Relaxed structures from a DFT study of Zn at the Σ5 (310)[001] symmetric tilt grain boundary in bcc Mo

They can include metastable forms and reference structures, such as a clean host or a free molecule. Learned potentials proposed many of the starting structures, and made any amorphous part.

A periodic cell (Mo129Zn), relaxed in r2SCAN with the first 15 atoms held:
130
Lattice="7.8769 4.9818 0 -7.8769 4.9818 0 0 0 26.3914" pbc="T T T"
Mo -4.726 4.444 0
Mo -1.575 4.444 0
Mo 1.575 4.444 0
Mo 4.726 4.444 0
Mo 0 9.426 0
Mo -1.998 1.502 1.194
Mo 1.153 1.502 1.194
Mo -3.573 6.484 1.194
Mo -0.422 6.484 1.194
Mo 2.728 6.484 1.194
Mo -1.153 1.502 25.198
Mo 1.998 1.502 25.198
Mo -2.728 6.484 25.198
Mo 0.422 6.484 25.198
Mo 3.573 6.484 25.198
Mo -3.467 3.499 2.115
Mo -0.317 3.5 2.115
Mo 2.833 3.5 2.117
Mo -1.893 8.482 2.114
Mo 1.258 8.482 2.117
Mo -0.335 0.49 3.113
Mo -5.06 5.472 3.108
Mo -1.91 5.474 3.115
Mo 1.239 5.471 3.107
Mo 4.391 5.471 3.114
Mo -1.901 2.5 4.117
Mo 1.25 2.501 4.118
Mo -3.477 7.479 4.12
Mo -0.326 7.479 4.118
Mo 2.826 7.484 4.119
Mo -6.626 4.487 5.107
Mo -3.475 4.486 5.104
Mo -0.324 4.486 5.103
Mo 2.829 4.486 5.107
Mo 5.979 4.484 5.102
Mo -0.325 1.494 6.098
Mo -5.046 6.475 6.092
Mo -1.899 6.48 6.113
Mo 1.249 6.474 6.089
Mo 4.401 6.476 6.098
Mo -5.049 3.492 7.109
Mo -1.9 3.495 7.103
Mo 1.253 3.491 7.109
Mo 4.404 3.491 7.1
Mo -0.327 8.47 7.093
Mo -6.616 5.484 8.099
Mo -3.472 5.489 8.101
Mo -0.32 5.486 8.096
Mo 2.828 5.484 8.097
Mo 5.979 5.487 8.093
Mo -3.469 2.493 9.082
Mo -0.322 2.496 9.084
Mo 2.829 2.482 9.082
Mo -1.9 7.487 9.131
Mo 1.258 7.457 9.07
Mo -0.289 9.502 10.032
Mo -5.042 4.5 10.092
Mo -1.907 4.483 10.094
Mo 1.254 4.488 10.088
Mo 4.386 4.508 10.072
Mo -1.88 1.448 11.102
Mo 1.268 1.493 11.099
Mo -3.448 6.461 11.106
Mo -0.296 6.453 11.069
Mo 2.84 6.468 11.086
Zn -1.874 8.495 11.926
Mo -3.569 3.455 12.001
Mo -0.408 3.483 11.996
Mo 2.769 3.478 11.992
Mo 1.139 8.466 11.986
Mo -0.02 0.518 13.198
Mo -4.717 5.508 13.195
Mo -1.576 5.516 13.179
Mo 1.571 5.506 13.197
Mo 4.722 5.512 13.239
Mo -2.739 3.474 14.386
Mo 0.406 3.463 14.384
Mo 3.553 3.466 14.389
Mo -1.192 8.421 14.406
Mo 2.002 8.439 14.373
Mo -1.278 1.473 15.303
Mo 1.875 1.464 15.301
Mo -2.851 6.446 15.312
Mo 0.301 6.46 15.29
Mo 3.461 6.452 15.295
Mo -4.409 4.482 16.3
Mo -1.248 4.483 16.305
Mo 1.898 4.483 16.299
Mo 5.056 4.472 16.301
Mo 0.308 9.453 16.281
Mo -2.834 2.471 17.307
Mo 0.318 2.466 17.306
Mo 3.469 2.472 17.313
Mo -1.257 7.454 17.315
Mo 1.889 7.458 17.309
Mo -5.979 5.475 18.295
Mo -2.827 5.471 18.296
Mo 0.321 5.472 18.294
Mo 3.472 5.471 18.289
Mo 6.621 5.471 18.291
Mo -4.404 3.482 19.286
Mo -1.255 3.481 19.286
Mo 1.897 3.484 19.287
Mo 5.049 3.48 19.288
Mo 0.323 8.465 19.279
Mo 0.322 1.483 20.296
Mo -4.406 6.464 20.293
Mo -1.254 6.465 20.297
Mo 1.897 6.465 20.295
Mo 5.048 6.465 20.296
Mo -5.976 4.476 21.289
Mo -2.825 4.475 21.289
Mo 0.325 4.476 21.288
Mo 3.474 4.476 21.288
Mo 6.626 4.476 21.288
Mo -1.249 2.492 22.273
Mo 1.901 2.492 22.273
Mo -2.824 7.474 22.273
Mo 0.327 7.475 22.272
Mo 3.476 7.474 22.273
Mo 0.334 0.485 23.279
Mo -4.392 5.467 23.279
Mo -1.241 5.467 23.28
Mo 1.91 5.467 23.279
Mo 5.06 5.467 23.281
Mo -2.834 3.497 24.279
Mo 0.317 3.497 24.279
Mo 3.468 3.497 24.278
Mo -1.258 8.479 24.279
Mo 1.892 8.479 24.279

A periodic cell (Mo129Zn), relaxed in r2SCAN with the first 15 atoms held:
130
Lattice="7.8769 4.9818 0 -7.8769 4.9818 0 0 0 26.3914" pbc="T T T"
Mo -4.726 4.444 0
Mo -1.575 4.444 0
Mo 1.575 4.444 0
Mo 4.726 4.444 0
Mo 0 9.426 0
Mo -1.998 1.502 1.194
Mo 1.153 1.502 1.194
Mo -3.573 6.484 1.194
Mo -0.422 6.484 1.194
Mo 2.728 6.484 1.194
Mo -1.153 1.502 25.198
Mo 1.998 1.502 25.198
Mo -2.728 6.484 25.198
Mo 0.422 6.484 25.198
Mo 3.573 6.484 25.198
Mo -3.472 3.496 2.115
Mo -0.322 3.495 2.11
Mo 2.83 3.495 2.115
Mo -1.896 8.478 2.115
Mo 1.254 8.477 2.108
Mo -0.339 0.484 3.113
Mo -5.066 5.464 3.112
Mo -1.914 5.465 3.112
Mo 1.238 5.466 3.112
Mo 4.388 5.465 3.111
Mo -1.904 2.492 4.116
Mo 1.248 2.493 4.121
Mo -3.482 7.473 4.117
Mo -0.332 7.473 4.122
Mo 2.821 7.474 4.117
Mo -6.629 4.474 5.096
Mo -3.48 4.48 5.111
Mo -0.333 4.475 5.098
Mo 2.82 4.475 5.106
Mo 5.971 4.476 5.105
Mo -0.331 1.481 6.102
Mo -5.057 6.464 6.087
Mo -1.908 6.465 6.091
Mo 1.242 6.464 6.099
Mo 4.393 6.465 6.094
Mo -5.06 3.483 7.099
Mo -1.907 3.482 7.094
Mo 1.242 3.481 7.104
Mo 4.393 3.484 7.098
Mo -0.329 8.463 7.103
Mo -6.635 5.464 8.088
Mo -3.479 5.484 8.13
Mo -0.322 5.463 8.093
Mo 2.824 5.478 8.104
Mo 5.968 5.48 8.098
Mo -3.481 2.455 9.083
Mo -0.336 2.472 9.08
Mo 2.8 2.486 9.057
Mo 1.247 7.449 9.081
Mo -1.879 7.473 9.053
Mo -1.893 4.447 10.054
Mo 4.38 4.448 10.098
Mo -5.081 4.454 10.068
Mo 1.247 4.489 10.095
Mo -0.34 9.471 10.094
Zn -3.452 6.418 11.036
Mo -1.879 1.467 11.089
Mo 1.309 1.469 11.075
Mo -0.372 6.46 11.088
Mo 2.831 6.466 11.105
Mo -3.55 3.526 11.976
Mo -0.41 3.47 11.993
Mo 2.713 3.467 12.022
Mo -2.013 8.463 12.033
Mo 1.151 8.454 12.001
Mo -0.016 0.548 13.175
Mo -1.546 5.482 13.227
Mo 1.581 5.516 13.208
Mo 4.731 5.527 13.186
Mo -4.731 5.553 13.248
Mo -2.733 3.462 14.389
Mo 0.42 3.478 14.391
Mo 3.571 3.502 14.396
Mo -1.144 8.461 14.375
Mo 2.005 8.489 14.373
Mo -1.255 1.48 15.316
Mo 1.898 1.485 15.303
Mo -2.833 6.471 15.287
Mo 0.319 6.465 15.309
Mo 3.467 6.472 15.305
Mo -4.385 4.499 16.305
Mo -1.242 4.494 16.306
Mo 1.91 4.498 16.309
Mo 5.067 4.496 16.308
Mo 0.34 9.48 16.304
Mo -2.821 2.486 17.315
Mo 0.328 2.489 17.315
Mo 3.481 2.489 17.306
Mo -1.246 7.467 17.308
Mo 1.905 7.471 17.307
Mo -5.97 5.485 18.293
Mo -2.819 5.484 18.292
Mo 0.331 5.484 18.298
Mo 3.482 5.485 18.297
Mo 6.632 5.482 18.3
Mo -4.397 3.494 19.288
Mo -1.245 3.492 19.288
Mo 1.906 3.493 19.29
Mo 5.058 3.493 19.288
Mo 0.33 8.474 19.287
Mo 0.33 1.492 20.298
Mo -4.396 6.475 20.297
Mo -1.245 6.474 20.297
Mo 1.905 6.475 20.296
Mo 5.056 6.475 20.299
Mo -5.97 4.483 21.29
Mo -2.82 4.484 21.29
Mo 0.332 4.483 21.291
Mo 3.483 4.485 21.291
Mo 6.634 4.483 21.29
Mo -1.244 2.499 22.274
Mo 1.907 2.498 22.275
Mo -2.82 7.481 22.274
Mo 0.331 7.48 22.273
Mo 3.482 7.481 22.274
Mo 0.337 0.488 23.281
Mo -4.389 5.471 23.281
Mo -1.239 5.471 23.281
Mo 1.911 5.471 23.28
Mo 5.063 5.471 23.281
Mo -2.832 3.499 24.281
Mo 0.318 3.498 24.281
Mo 3.468 3.499 24.28
Mo -1.258 8.481 24.28
Mo 1.894 8.48 24.28

A periodic cell (Mo129Zn), relaxed in r2SCAN with the first 15 atoms held:
130
Lattice="7.8769 4.9818 0 -7.8769 4.9818 0 0 0 26.3914" pbc="T T T"
Mo -4.726 4.444 0
Mo -1.575 4.444 0
Mo 1.575 4.444 0
Mo 4.726 4.444 0
Mo 0 9.426 0
Mo -1.998 1.502 1.194
Mo 1.153 1.502 1.194
Mo -3.573 6.484 1.194
Mo -0.422 6.484 1.194
Mo 2.728 6.484 1.194
Mo -1.153 1.502 25.198
Mo 1.998 1.502 25.198
Mo -2.728 6.484 25.198
Mo 0.422 6.484 25.198
Mo 3.573 6.484 25.198
Mo -3.469 3.498 2.114
Mo -0.32 3.497 2.115
Mo 2.831 3.498 2.115
Mo -1.896 8.479 2.112
Mo 1.256 8.48 2.115
Mo -0.338 0.486 3.112
Mo -5.064 5.468 3.112
Mo -1.914 5.468 3.111
Mo 1.238 5.468 3.111
Mo 4.388 5.468 3.113
Mo -1.905 2.496 4.118
Mo 1.245 2.495 4.117
Mo -3.482 7.477 4.119
Mo -0.329 7.477 4.119
Mo 2.822 7.477 4.116
Mo -6.631 4.482 5.103
Mo -3.48 4.479 5.102
Mo -0.328 4.478 5.102
Mo 2.822 4.481 5.103
Mo 5.972 4.48 5.101
Mo -0.332 1.488 6.097
Mo -5.058 6.473 6.097
Mo -1.907 6.469 6.092
Mo 1.244 6.47 6.095
Mo 4.394 6.469 6.097
Mo -5.058 3.487 7.099
Mo -1.907 3.488 7.109
Mo 1.241 3.488 7.103
Mo 4.395 3.487 7.108
Mo -0.332 8.468 7.104
Mo -6.632 5.478 8.102
Mo -3.479 5.474 8.091
Mo -0.33 5.476 8.092
Mo 2.821 5.477 8.104
Mo 5.973 5.478 8.1
Mo -3.481 2.477 9.08
Mo -0.325 2.481 9.084
Mo 2.821 2.482 9.087
Mo -1.9 7.461 9.074
Mo 1.252 7.463 9.074
Mo -5.071 4.482 10.083
Mo -1.918 4.488 10.095
Mo 1.234 4.491 10.093
Mo 4.392 4.494 10.092
Mo -0.342 9.474 10.089
Mo -0.311 6.469 11.05
Mo -1.889 1.476 11.099
Mo 1.25 1.475 11.092
Mo -3.483 6.451 11.059
Mo 2.844 6.462 11.1
Mo -3.571 3.47 12.011
Mo -0.423 3.473 11.999
Mo 2.732 3.477 12.004
Mo -2.002 8.43 12.004
Mo 1.145 8.439 12
Mo 0.012 0.517 13.195
Mo -4.702 5.486 13.202
Mo 1.556 5.486 13.189
Mo 4.721 5.498 13.194
Zn -1.575 5.63 13.195
Mo -2.726 3.475 14.394
Mo 0.421 3.469 14.382
Mo 3.584 3.456 14.393
Mo -1.145 8.429 14.39
Mo 1.998 8.458 14.388
Mo -1.259 1.477 15.291
Mo 1.886 1.482 15.293
Mo -2.836 6.47 15.342
Mo 0.336 6.452 15.332
Mo 3.48 6.458 15.298
Mo -4.386 4.494 16.3
Mo -1.232 4.49 16.299
Mo 1.92 4.485 16.308
Mo 5.067 4.495 16.303
Mo 0.333 9.478 16.299
Mo -2.825 2.483 17.307
Mo 0.332 2.48 17.312
Mo 3.475 2.483 17.317
Mo -1.25 7.463 17.318
Mo 1.906 7.466 17.303
Mo -5.969 5.478 18.288
Mo -2.819 5.478 18.303
Mo 0.33 5.476 18.303
Mo 3.483 5.48 18.291
Mo 6.632 5.48 18.294
Mo -4.393 3.489 19.289
Mo -1.245 3.49 19.283
Mo 1.906 3.489 19.293
Mo 5.058 3.488 19.287
Mo 0.331 8.47 19.284
Mo 0.331 1.488 20.295
Mo -4.395 6.472 20.297
Mo -1.245 6.471 20.3
Mo 1.906 6.474 20.294
Mo 5.056 6.47 20.295
Mo -5.97 4.482 21.289
Mo -2.82 4.478 21.29
Mo 0.331 4.479 21.29
Mo 3.482 4.482 21.289
Mo 6.633 4.481 21.291
Mo -1.245 2.496 22.274
Mo 1.906 2.495 22.276
Mo -2.82 7.477 22.273
Mo 0.332 7.478 22.273
Mo 3.483 7.478 22.275
Mo 0.337 0.487 23.279
Mo -4.389 5.469 23.28
Mo -1.239 5.468 23.281
Mo 1.912 5.468 23.28
Mo 5.063 5.468 23.28
Mo -2.832 3.498 24.279
Mo 0.318 3.497 24.279
Mo 3.47 3.497 24.279
Mo -1.255 8.479 24.281
Mo 1.895 8.479 24.278

A periodic cell (Mo129Zn), relaxed in r2SCAN with the first 15 atoms held:
130
Lattice="7.8769 4.9818 0 -7.8769 4.9818 0 0 0 26.3914" pbc="T T T"
Mo -4.726 4.444 0
Mo -1.575 4.444 0
Mo 1.575 4.444 0
Mo 4.726 4.444 0
Mo 0 9.426 0
Mo -1.998 1.502 1.194
Mo 1.153 1.502 1.194
Mo -3.573 6.484 1.194
Mo -0.422 6.484 1.194
Mo 2.728 6.484 1.194
Mo -1.153 1.502 25.198
Mo 1.998 1.502 25.198
Mo -2.728 6.484 25.198
Mo 0.422 6.484 25.198
Mo 3.573 6.484 25.198
Mo -3.471 3.501 2.116
Mo -0.321 3.497 2.112
Mo 2.83 3.499 2.116
Mo -1.896 8.479 2.117
Mo 1.256 8.479 2.117
Mo -0.338 0.487 3.112
Mo -5.066 5.471 3.117
Mo -1.915 5.469 3.112
Mo 1.236 5.467 3.113
Mo 4.39 5.471 3.114
Mo -1.907 2.496 4.122
Mo 1.243 2.494 4.122
Mo -3.48 7.477 4.115
Mo -0.333 7.481 4.128
Mo 2.815 7.477 4.114
Mo -6.636 4.478 5.1
Mo -3.484 4.478 5.109
Mo -0.331 4.479 5.103
Mo 2.82 4.48 5.109
Mo 5.973 4.478 5.099
Mo -0.334 1.488 6.092
Mo -5.058 6.471 6.098
Mo -1.909 6.47 6.091
Mo 1.243 6.472 6.096
Mo 4.389 6.47 6.097
Mo -5.058 3.48 7.1
Mo -1.907 3.496 7.107
Mo 1.24 3.495 7.104
Mo 4.387 3.483 7.098
Mo -0.337 8.475 7.139
Mo -6.618 5.491 8.08
Mo -3.48 5.479 8.099
Mo -0.331 5.458 8.098
Mo 2.814 5.476 8.098
Mo 5.941 5.496 8.059
Mo -0.33 2.435 9.104
Mo -3.479 2.488 9.081
Mo 2.813 2.484 9.085
Mo -1.936 7.431 9.057
Mo 1.26 7.448 9.073
Zn -0.37 9.473 10.038
Mo -5.104 4.492 10.081
Mo -1.922 4.493 10.091
Mo 1.248 4.49 10.089
Mo 4.436 4.495 10.083
Mo -1.899 1.508 11.11
Mo 1.274 1.491 11.117
Mo -3.467 6.462 11.088
Mo -0.325 6.492 11.053
Mo 2.831 6.465 11.083
Mo -3.577 3.479 11.996
Mo -0.41 3.498 12
Mo 2.745 3.491 11.996
Mo 1.171 8.426 12.006
Mo -2.002 8.452 12.019
Mo 0.011 0.517 13.184
Mo -4.723 5.53 13.196
Mo -1.57 5.532 13.19
Mo 1.585 5.522 13.189
Mo 4.736 5.508 13.192
Mo -2.725 3.48 14.379
Mo 0.432 3.475 14.385
Mo 3.576 3.466 14.389
Mo -1.16 8.447 14.388
Mo 1.998 8.454 14.368
Mo -1.254 1.475 15.289
Mo 1.895 1.471 15.306
Mo -2.829 6.459 15.311
Mo 0.323 6.459 15.307
Mo 3.475 6.458 15.305
Mo -4.387 4.488 16.304
Mo -1.235 4.486 16.297
Mo 1.915 4.489 16.303
Mo 5.065 4.492 16.305
Mo 0.339 9.472 16.303
Mo -2.818 2.481 17.307
Mo 0.331 2.48 17.308
Mo 3.482 2.481 17.312
Mo -1.243 7.461 17.309
Mo 1.908 7.463 17.306
Mo -5.97 5.478 18.295
Mo -2.819 5.477 18.294
Mo 0.332 5.476 18.294
Mo 3.484 5.477 18.294
Mo 6.634 5.479 18.291
Mo -4.394 3.487 19.287
Mo -1.243 3.488 19.285
Mo 1.907 3.488 19.287
Mo 5.057 3.487 19.287
Mo 0.332 8.469 19.285
Mo 0.332 1.488 20.296
Mo -4.394 6.469 20.296
Mo -1.243 6.47 20.296
Mo 1.907 6.471 20.295
Mo 5.058 6.471 20.295
Mo -5.968 4.48 21.289
Mo -2.818 4.48 21.288
Mo 0.333 4.48 21.289
Mo 3.484 4.48 21.289
Mo 6.635 4.481 21.289
Mo -1.244 2.496 22.273
Mo 1.907 2.495 22.274
Mo -2.819 7.478 22.274
Mo 0.332 7.478 22.273
Mo 3.482 7.478 22.273
Mo 0.338 0.487 23.28
Mo -4.388 5.469 23.28
Mo -1.238 5.469 23.279
Mo 1.913 5.469 23.28
Mo 5.064 5.47 23.279
Mo -2.832 3.498 24.278
Mo 0.319 3.498 24.278
Mo 3.47 3.498 24.279
Mo -1.257 8.48 24.28
Mo 1.894 8.48 24.28

A periodic cell (Mo130Zn), relaxed in r2SCAN with the first 15 atoms held:
131
Lattice="7.8769 4.9818 0 -7.8769 4.9818 0 0 0 26.3914" pbc="T T T"
Mo -4.726 4.444 0
Mo -1.575 4.444 0
Mo 1.575 4.444 0
Mo 4.726 4.444 0
Mo 0 9.426 0
Mo -1.998 1.502 1.194
Mo 1.153 1.502 1.194
Mo -3.573 6.484 1.194
Mo -0.422 6.484 1.194
Mo 2.728 6.484 1.194
Mo -1.153 1.502 25.198
Mo 1.998 1.502 25.198
Mo -2.728 6.484 25.198
Mo 0.422 6.484 25.198
Mo 3.573 6.484 25.198
Mo -3.456 3.497 2.101
Mo -0.306 3.497 2.099
Mo 2.844 3.498 2.1
Mo -1.881 8.479 2.099
Mo 1.27 8.479 2.098
Mo -0.322 0.487 3.096
Mo -5.047 5.468 3.092
Mo -1.896 5.467 3.097
Mo 1.255 5.469 3.096
Mo 4.405 5.468 3.095
Mo -1.881 2.497 4.097
Mo 1.271 2.498 4.095
Mo -3.455 7.479 4.095
Mo -0.304 7.479 4.097
Mo 2.846 7.48 4.097
Mo -6.6 4.479 5.069
Mo -3.447 4.483 5.079
Mo -0.299 4.483 5.078
Mo 2.852 4.484 5.076
Mo 6.004 4.483 5.076
Mo -0.294 1.494 6.064
Mo -5.018 6.47 6.054
Mo -1.866 6.475 6.064
Mo 1.28 6.474 6.068
Mo 4.431 6.476 6.061
Mo -5.017 3.492 7.071
Mo -1.863 3.496 7.07
Mo 1.285 3.492 7.067
Mo 4.441 3.492 7.059
Mo -0.288 8.469 7.069
Mo -6.58 5.47 8.031
Mo -3.428 5.483 8.063
Mo -0.281 5.481 8.07
Mo 2.867 5.492 8.06
Mo 6.03 5.49 8.056
Mo -3.426 2.492 9.04
Mo -0.276 2.489 9.039
Mo 2.884 2.481 8.997
Mo -1.843 7.462 9.04
Mo 1.299 7.468 9.048
Mo -4.998 4.484 10.048
Mo 1.295 4.5 10.036
Mo 4.493 4.529 9.987
Mo -0.275 9.463 10.041
Mo -1.856 4.491 10.058
Mo 1.316 1.447 10.903
Mo -1.828 1.492 11.068
Mo -3.397 6.447 11.052
Mo -0.266 6.458 11.073
Mo 2.864 6.49 11.062
Mo 3.026 3.606 11.772
Mo -3.494 3.452 11.971
Mo -0.37 3.503 11.992
Mo -1.91 8.451 11.967
Mo 1.208 8.453 11.982
Mo -0.072 0.435 13.205
Zn 1.577 2.336 13.196
Mo -4.649 5.417 13.186
Mo 1.579 5.416 13.194
Mo -1.587 5.543 13.201
Mo 4.744 5.543 13.188
Mo -2.813 3.466 14.426
Mo 3.525 3.501 14.401
Mo -1.229 8.432 14.421
Mo 1.946 8.449 14.412
Mo 0.129 3.605 14.622
Mo -1.325 1.464 15.34
Mo -2.896 6.473 15.326
Mo 0.29 6.489 15.33
Mo 3.42 6.457 15.319
Mo 1.837 1.446 15.488
Mo 5.006 4.491 16.333
Mo 0.272 9.467 16.343
Mo -4.451 4.482 16.351
Mo -1.342 4.531 16.405
Mo 1.856 4.501 16.357
Mo 1.855 7.469 17.344
Mo -2.88 2.48 17.351
Mo 0.272 2.481 17.394
Mo 3.431 2.49 17.353
Mo -1.298 7.473 17.352
Mo -2.878 5.49 18.338
Mo 0.285 5.492 18.334
Mo 3.434 5.481 18.324
Mo 6.582 5.483 18.331
Mo -6.021 5.471 18.363
Mo -4.44 3.487 19.323
Mo -1.29 3.492 19.333
Mo 1.865 3.491 19.326
Mo 5.013 3.497 19.322
Mo 0.29 8.473 19.321
Mo 0.291 1.488 20.338
Mo -4.433 6.475 20.327
Mo -1.281 6.476 20.331
Mo 1.869 6.474 20.324
Mo 5.016 6.475 20.327
Mo -5.999 4.479 21.323
Mo -2.849 4.483 21.317
Mo 0.302 4.484 21.316
Mo 3.453 4.483 21.315
Mo 6.602 4.482 21.314
Mo -1.27 2.497 22.299
Mo 1.881 2.499 22.298
Mo -2.844 7.479 22.296
Mo 0.306 7.48 22.295
Mo 3.455 7.478 22.296
Mo 0.322 0.486 23.299
Mo -4.404 5.47 23.296
Mo -1.254 5.468 23.297
Mo 1.896 5.47 23.296
Mo 5.047 5.468 23.294
Mo -2.845 3.496 24.296
Mo 0.306 3.498 24.295
Mo 3.456 3.497 24.296
Mo -1.27 8.479 24.293
Mo 1.881 8.479 24.297

A periodic cell (Mo130Zn), relaxed in r2SCAN with the first 15 atoms held:
131
Lattice="7.8769 4.9818 0 -7.8769 4.9818 0 0 0 26.3914" pbc="T T T"
Mo -4.726 4.444 0
Mo -1.575 4.444 0
Mo 1.575 4.444 0
Mo 4.726 4.444 0
Mo 0 9.426 0
Mo -1.998 1.502 1.194
Mo 1.153 1.502 1.194
Mo -3.573 6.484 1.194
Mo -0.422 6.484 1.194
Mo 2.728 6.484 1.194
Mo -1.153 1.502 25.198
Mo 1.998 1.502 25.198
Mo -2.728 6.484 25.198
Mo 0.422 6.484 25.198
Mo 3.573 6.484 25.198
Mo -3.495 3.486 2.102
Mo -0.344 3.486 2.102
Mo 2.807 3.486 2.099
Mo -1.919 8.468 2.101
Mo 1.232 8.468 2.098
Mo -0.378 0.469 3.094
Mo 4.349 5.45 3.095
Mo -5.104 5.452 3.092
Mo -1.952 5.452 3.092
Mo 1.198 5.452 3.096
Mo -1.965 2.473 4.097
Mo 1.186 2.473 4.098
Mo -3.539 7.454 4.1
Mo -0.389 7.455 4.1
Mo 2.763 7.453 4.099
Mo -6.704 4.45 5.069
Mo -3.553 4.45 5.073
Mo -0.403 4.451 5.074
Mo 2.749 4.453 5.075
Mo 5.898 4.456 5.077
Mo -0.422 1.456 6.069
Mo -5.145 6.435 6.062
Mo -1.995 6.438 6.059
Mo 1.157 6.439 6.068
Mo 4.306 6.435 6.07
Mo -5.166 3.446 7.074
Mo 4.289 3.449 7.076
Mo -2.022 3.452 7.07
Mo 1.136 3.454 7.067
Mo -0.44 8.425 7.073
Mo -6.76 5.424 8.029
Mo -3.603 5.425 8.037
Mo -0.444 5.423 8.047
Mo 2.71 5.431 8.065
Mo 5.847 5.436 8.064
Mo 2.683 2.437 9.02
Mo -0.489 2.456 9.026
Mo -2.036 7.424 9.023
Mo 1.114 7.418 9.038
Mo -3.617 2.436 9.054
Mo -5.251 4.405 10.045
Mo -2.069 4.427 10.062
Mo 1.133 4.443 10.053
Mo 4.265 4.426 10.076
Mo -0.495 9.401 10.057
Mo 0.988 1.502 10.873
Mo -3.674 6.367 10.941
Mo -2.055 1.452 11.038
Mo -0.436 6.363 10.963
Mo 2.724 6.398 11.038
Mo 2.645 3.362 12.036
Mo -0.537 3.507 12.009
Mo -2.152 8.342 12.027
Mo -3.802 3.445 12.06
Mo 0.913 8.243 12.07
Zn -5.621 5.412 12.649
Mo -0.27 0.526 13.096
Mo 1.717 5.519 13.248
Mo 4.694 5.526 13.169
Mo -1.022 5.736 13.376
Mo -3.476 6.069 13.504
Mo 0.566 3.439 14.379
Mo -2.543 3.542 14.353
Mo -1.133 8.497 14.424
Mo 2.184 8.53 14.405
Mo 3.653 3.548 14.453
Mo -1.142 1.512 15.323
Mo 2.096 1.497 15.273
Mo 3.606 6.539 15.336
Mo 0.515 6.548 15.405
Mo -2.569 6.535 15.646
Mo -4.215 4.532 16.333
Mo 2.033 4.533 16.347
Mo 0.488 9.533 16.298
Mo -1.056 4.483 16.365
Mo 5.18 4.547 16.38
Mo -2.685 2.528 17.338
Mo 0.468 2.507 17.334
Mo 3.582 2.536 17.388
Mo -1.07 7.536 17.412
Mo 2.05 7.515 17.35
Mo -5.852 5.52 18.314
Mo 0.462 5.509 18.347
Mo 3.598 5.523 18.333
Mo 6.754 5.519 18.324
Mo -2.698 5.493 18.396
Mo -4.286 3.521 19.316
Mo -1.136 3.512 19.328
Mo 2.004 3.517 19.325
Mo 5.159 3.525 19.344
Mo 0.451 8.512 19.326
Mo 0.418 1.516 20.322
Mo -4.312 6.496 20.334
Mo -1.155 6.497 20.34
Mo 1.994 6.497 20.331
Mo 5.144 6.501 20.323
Mo -5.897 4.503 21.312
Mo -2.746 4.495 21.332
Mo 0.406 4.5 21.318
Mo 3.554 4.504 21.317
Mo 6.705 4.504 21.316
Mo -1.186 2.511 22.295
Mo 1.964 2.512 22.295
Mo -2.762 7.494 22.3
Mo 0.391 7.497 22.296
Mo 3.541 7.496 22.293
Mo 0.376 0.499 23.294
Mo -4.351 5.481 23.299
Mo -1.199 5.479 23.302
Mo 1.952 5.479 23.297
Mo 5.103 5.481 23.293
Mo -2.81 3.499 24.298
Mo 0.341 3.501 24.293
Mo 3.493 3.504 24.292
Mo -1.233 8.485 24.292
Mo 1.917 8.485 24.29
